Relaxed structures from a DFT study of Mg on Si's site next to interstitial H in SiC (P63mc); 4H polytype, on the Si site with 4 C at 1.88 to 1.89 Å

They can include metastable forms, forms that only their symmetry keeps from distorting, and reference structures, such as a clean host or a free molecule. Many lattices were held, and may come from another functional. Learned potentials proposed many of the starting structures, and made any amorphous part.

A supercell with the defect (80 C, 1 H, 1 Mg and 79 Si atoms, charge -1), relaxed in r2SCAN:
161
Lattice="-6.1558 10.6622 0 7.6948 -2.6655 -10.0772 -12.3116 -5.3311 0" pbc="T T T"
Si -1.541 -2.655 -10.075
Si -3.085 -0.009 -10.076
H -10.272 2.966 -8.946
C -6.151 -5.33 -8.188
C -3.078 -5.329 -8.183
C -7.692 -2.663 -8.187
C -4.619 -2.667 -8.192
C -1.539 -2.66 -8.186
C 1.535 -2.666 -8.188
C 4.619 -2.661 -8.209
C -9.23 0.006 -8.187
C -6.157 0.001 -8.19
C -3.079 -0.001 -8.187
C 0.001 0.002 -8.189
C 3.079 0 -8.191
C -7.691 2.664 -8.181
C -4.611 2.666 -8.188
C -1.538 2.663 -8.187
C 1.541 2.668 -8.189
C -6.156 5.33 -8.187
C -3.077 5.332 -8.198
C 0.005 5.332 -8.208
C -10.722 2.696 -7.996
Si -6.159 -3.555 -7.559
Si -3.078 -3.553 -7.562
Si -0.002 -3.555 -7.559
Si -7.697 -0.89 -7.558
Si -4.621 -0.892 -7.563
Si -1.537 -0.885 -7.554
Si 1.538 -0.887 -7.558
Si 4.623 -0.888 -7.566
Si -6.151 1.779 -7.558
Si -3.077 1.777 -7.557
Si 0.002 1.777 -7.557
Si 3.08 1.778 -7.562
Si -7.696 4.442 -7.553
Si -4.615 4.444 -7.561
Si -1.535 4.447 -7.571
Si 1.543 4.449 -7.565
Si -3.073 7.11 -7.572
Si -0.002 7.108 -7.589
Si -4.615 -6.169 -7.486
Si -9.189 1.756 -7.487
C -7.689 -6.219 -5.67
C -9.234 -3.554 -5.667
C -6.16 -3.553 -5.66
C -3.083 -3.553 -5.669
C -10.77 -0.882 -5.669
C -7.696 -0.89 -5.66
C -4.625 -0.891 -5.672
C -1.538 -0.886 -5.66
C 1.536 -0.886 -5.662
C -12.302 1.783 -5.681
C -6.151 1.778 -5.659
C -3.078 1.778 -5.667
C 0.001 1.776 -5.661
C -7.695 4.443 -5.653
C -4.615 4.444 -5.664
C -1.536 4.45 -5.679
C -6.156 7.107 -5.667
C -3.07 7.108 -5.679
C -9.211 1.767 -5.614
C -10.773 4.466 -5.615
Si -1.537 2.675 -5.052
Si -4.608 7.993 -5.052
Si -6.162 -5.323 -5.02
Si -7.698 -2.667 -5.035
Si -4.621 -2.666 -5.04
Si -1.545 -2.668 -5.049
Si -12.307 0.005 -5.048
Si -9.23 -0.008 -5.02
Si -6.158 -0.001 -5.038
Si -3.086 -0.004 -5.049
Si -0.001 0.001 -5.011
Si 3.083 -0.003 -5.045
Si -13.844 2.667 -5.048
Si -10.766 2.669 -5.031
Si -7.681 2.668 -5.018
Si -4.611 2.666 -5.036
Si 1.54 2.672 -5.045
Si -9.228 5.341 -5.021
Si -6.153 5.333 -5.035
Si -3.073 5.335 -5.045
C -9.222 -5.337 -3.169
C -10.771 -2.653 -3.168
C -4.623 -2.67 -3.153
C -12.312 0.002 -3.157
C -6.165 -0.002 -3.152
C -3.102 -0.009 -3.179
C -13.846 2.664 -3.157
C -1.542 2.685 -3.18
C -3.075 5.332 -3.158
C -7.712 7.98 -3.178
C -4.6 7.983 -3.18
C -7.7 -2.668 -3.145
C -9.236 -0.003 -3.139
C -0.007 -0.005 -3.107
C -10.774 2.663 -3.145
C -7.689 2.668 -3.136
C -4.615 2.666 -3.147
C -12.314 5.331 -3.139
C -9.233 5.327 -3.141
C -6.153 5.332 -3.146
Si -10.733 -4.421 -2.514
Si -7.695 -4.446 -2.507
Si -12.313 -1.78 -2.526
Si -9.237 -1.776 -2.506
Si -6.16 -1.779 -2.517
Si -3.079 -1.779 -2.53
Si -13.85 0.888 -2.522
Si -10.776 0.885 -2.515
Si -7.698 0.888 -2.512
Si -4.627 0.884 -2.517
Si -1.599 0.92 -2.533
Si -15.39 3.553 -2.527
Si -12.312 3.552 -2.515
Si -9.235 3.551 -2.512
Si -6.151 3.556 -2.51
Si -3.074 3.559 -2.514
Si -10.772 6.217 -2.514
Si -7.697 6.213 -2.511
Si -4.608 6.218 -2.514
Si -6.156 8.816 -2.533
C -10.611 -4.351 -0.684
C -1.757 1.006 -0.717
C -6.16 8.633 -0.718
C -12.314 -1.781 -0.631
C -6.159 -1.779 -0.624
C -9.223 -1.747 -0.613
C -13.849 0.89 -0.626
C -10.781 0.885 -0.621
C -7.708 0.896 -0.62
C -4.67 0.883 -0.625
C -9.244 3.538 -0.62
C -15.39 3.553 -0.631
C -12.31 3.552 -0.621
C -6.158 3.554 -0.619
C -3.088 3.582 -0.619
C -13.818 6.213 -0.614
C -10.764 6.215 -0.622
C -7.72 6.175 -0.621
C -4.595 6.196 -0.619
C -9.235 8.883 -0.637
Mg -0.071 -0.044 -0.463
Si -10.758 -2.67 -0.015
Si -7.697 -2.668 -0.001
Si -12.317 -0.01 -0.006
Si -6.179 0 -0.001
Si -3.104 0.019 -0.033
Si -13.857 2.668 -0.006
Si -7.696 2.667 -0.001
Si -4.618 2.664 -0.007
Si -1.56 2.661 -0.02
Si -15.384 5.344 -0.014
Si -12.299 5.331 0
Si -9.239 5.311 0
Si -6.153 5.332 -0.005
Si -3.077 5.33 -0.001
Si -10.769 7.997 -0.01
Si -7.689 7.964 -0.031
Si -4.628 7.979 -0.019
